Relaxed surfaces of Cs2MgHg2Te4 (Ibam)

Miller indices refer to the conventional cell with roughly a = 6.8 Å, b = 12.7 Å, c = 15.9 Å. A slab's termination, or an adsorbate's site, needn't be the most stable one. Unless it was free, the lattice is the bulk crystal's, which may come from another functional.

A (010) slab (8 Cs, 8 Hg, 4 Mg and 16 Te atoms), relaxed in r2SCAN:
36
Lattice="6.928 0 0 0 16.0369 0 0 0 27.1369" pbc="T T F"
Cs 5.421 0 8.668
Cs 1.507 8.018 8.668
Te 1.917 2.212 8.802
Te 5.011 5.807 8.802
Te 5.011 10.23 8.802
Te 1.917 13.825 8.802
Hg 0 4.009 8.933
Hg 0 12.028 8.933
Mg 3.464 4.009 10.321
Mg 3.464 12.028 10.321
Cs 1.479 0 12.012
Te 4.975 2.304 11.982
Te 1.953 5.715 11.982
Cs 5.449 8.018 12.012
Te 1.953 10.322 11.982
Te 4.975 13.733 11.982
Hg 0 4.009 12.815
Hg 0 12.028 12.815
Hg 3.464 4.009 14.322
Hg 3.464 12.028 14.322
Cs 4.943 0 15.125
Cs 1.985 8.018 15.125
Te 1.511 2.304 15.155
Te 5.417 5.715 15.155
Te 5.417 10.322 15.155
Te 1.511 13.733 15.155
Mg 0 4.009 16.816
Mg 0 12.028 16.816
Hg 3.464 4.009 18.204
Hg 3.464 12.028 18.204
Te 5.381 2.212 18.335
Te 1.547 5.807 18.335
Te 1.547 10.23 18.335
Te 5.381 13.825 18.335
Cs 1.957 0 18.469
Cs 4.971 8.018 18.469

A (011) slab (8 Cs, 8 Hg, 4 Mg and 16 Te atoms), relaxed in r2SCAN:
36
Lattice="6.928 0 0 3.464 10.2562 0 0 0 36.107" pbc="T T F"
Te 4.941 5.283 8.114
Hg 6.936 6.485 9.31
Cs 5.483 1.735 9.373
Mg 3.447 5.612 10.427
Te 8.808 7.976 10.454
Te 1.958 3.197 10.754
Cs 5.41 9.671 11.892
Hg 6.944 3.844 12.639
Te 4.961 5.775 12.843
Te 5.409 1.169 13.223
Hg 3.463 3.149 13.433
Cs 8.42 7.545 14.296
Te 1.517 3.774 15.33
Mg 6.923 1.419 15.585
Te 4.957 9.294 15.74
Cs 4.96 5.513 16.748
Hg 3.461 0.184 17.128
Te 5.427 1.791 17.933
Te 8.429 7.335 18.174
Hg 3.467 8.942 18.979
Cs 1.968 3.614 19.359
Te 5.435 10.088 20.367
Mg 6.933 7.708 20.522
Te 5.411 5.353 20.777
Cs 5.436 1.582 21.811
Hg 3.465 5.978 22.674
Te 8.447 7.957 22.884
Te 1.967 3.351 23.264
Hg 6.912 5.282 23.468
Cs 4.982 9.712 24.215
Te 4.97 5.93 25.353
Te 5.048 1.15 25.653
Mg 3.481 3.514 25.68
Cs 8.373 7.391 26.734
Hg 6.92 2.642 26.797
Te 1.987 3.844 27.993

A (031) slab (12 Cs, 12 Hg, 6 Mg and 24 Te atoms), relaxed in r2SCAN with the first 30 atoms held:
54
Lattice="6.928 0 0 3.464 24.8909 0 0 0 30.896" pbc="T T F"
Te 4.954 11.239 12.328
Hg 6.928 9.421 12.406
Mg 3.464 17.73 12.358
Te 4.954 24.222 12.388
Cs 8.406 13.448 12.86
Te 5.438 2.688 13.281
Te 4.954 15.631 13.495
Cs 1.986 4.871 13.916
Mg 6.928 0.589 14.418
Te 5.438 7.08 14.448
Hg 3.464 8.898 14.37
Te 8.902 18.988 14.388
Hg 6.928 17.17 14.466
Cs 5.45 21.198 14.92
Te 1.49 10.438 15.341
Te 8.902 23.38 15.555
Cs 4.942 12.62 15.976
Te 1.49 1.846 16.448
Hg 3.464 16.648 16.43
Hg 3.464 0.028 16.526
Mg 6.928 8.338 16.478
Te 8.418 14.83 16.508
Cs 4.942 4.056 16.98
Te 5.438 18.187 17.401
Te 1.49 6.238 17.615
Cs 8.914 20.369 18.036
Te 5.438 9.596 18.508
Mg 6.928 16.087 18.538
Hg 3.464 24.397 18.49
Te 5.438 22.579 18.568
Te 4.922 8.741 8.227
Hg 6.948 10.302 8.789
Te 1.881 12.111 9.279
Cs 5.408 14.206 9.611
Mg 3.453 9.993 10.231
Te 8.853 16.415 10.385
Cs 5.551 5.999 10.683
Hg 6.913 18.102 10.919
Te 4.994 19.864 11.298
Te 2.002 7.869 11.492
Cs 8.416 21.968 11.732
Hg 3.459 0.976 12.934
Hg 3.469 7.951 17.962
Cs 1.976 11.85 19.164
Te 4.926 1.058 19.404
Te 5.398 13.954 19.598
Hg 3.479 15.716 19.977
Cs 1.377 2.928 20.213
Te 8.467 17.402 20.511
Mg 6.939 23.825 20.665
Cs 4.984 19.612 21.285
Te 8.511 21.706 21.617
Hg 3.444 23.515 22.107
Te 2.006 0.186 22.669

A (001) slab (8 Cs, 8 Hg, 4 Mg and 16 Te atoms), relaxed in r2SCAN with the first 12 atoms held:
36
Lattice="6.928 0 0 0 12.7898 0 0 0 32.4169" pbc="T T F"
Te 5.438 1.639 13.936
Te 1.974 4.756 13.936
Te 4.954 8.033 13.936
Te 1.49 11.151 13.936
Cs 1.986 1.585 16.208
Cs 5.45 4.809 16.208
Cs 1.478 7.98 16.208
Cs 4.942 11.204 16.208
Te 5.438 1.639 18.481
Te 1.974 4.756 18.481
Te 4.954 8.033 18.481
Te 1.49 11.151 18.481
Cs 4.894 1.556 8.818
Cs 5.498 7.951 8.818
Te 1.481 1.77 10.511
Te 4.872 4.767 10.531
Te 1.983 8.165 10.511
Te 5.52 11.161 10.531
Hg 0.1 4.179 12.047
Hg 3.364 10.574 12.047
Mg 0.052 0.065 12.228
Mg 3.412 6.46 12.228
Hg 3.425 2.493 12.324
Hg 0.039 8.887 12.324
Hg 6.889 3.902 20.093
Hg 3.503 10.297 20.093
Mg 3.516 6.33 20.189
Mg 6.876 12.724 20.189
Hg 3.564 2.215 20.37
Hg 6.828 8.61 20.37
Te 1.408 1.628 21.886
Te 4.945 4.625 21.906
Te 2.056 8.023 21.886
Te 5.447 11.02 21.906
Cs 1.43 4.839 23.599
Cs 2.034 11.234 23.599
